Relaxed structures from a DFT study of gaseous Al(SiH3)2; name: bis(silyl)aluminium

They can include metastable forms and fragments. An ion may have rearranged or come apart. Learned potentials proposed many of the starting structures.

The neutral form of Al(SiH3)2 (1 Al, 6 H and 2 Si atoms, doublet), relaxed in ωB97X-D3(BJ):
9
pbc="F F F"
Al -0.455 -0.083 -1.258
Si -1.608 1.267 0.435
H -0.706 2.346 0.928
H -1.976 0.419 1.604
H -2.852 1.914 -0.06
Si 1.571 -1.268 -0.547
H 2.535 -0.336 0.102
H 2.285 -1.95 -1.658
H 1.206 -2.308 0.456

The cation of Al(SiH3)2 (1 Al, 6 H and 2 Si atoms, charge +1, singlet), relaxed in ωB97X-D3(BJ):
9
pbc="F F F"
Al 0 -0.001 0.003
Si -1.799 1.499 0.707
H -1.151 2.803 0.959
H -2.367 0.889 1.927
H -2.753 1.534 -0.421
Si 1.799 -1.499 -0.707
H 3.041 -0.904 -0.173
H 1.75 -1.508 -2.184
H 1.48 -2.811 -0.109

The anion of Al(SiH3)2 (1 Al, 6 H and 2 Si atoms, charge -1, singlet), relaxed in ωB97X-D3(BJ):
9
pbc="F F F"
Al -0.65 -0.066 -1.903
Si -1.269 1.066 0.269
H -0.356 2.255 0.455
H -1.122 0.326 1.575
H -2.635 1.693 0.42
Si 1.191 -1.074 -0.497
H 1.846 -0.256 0.588
H 2.385 -1.705 -1.173
H 0.61 -2.24 0.267
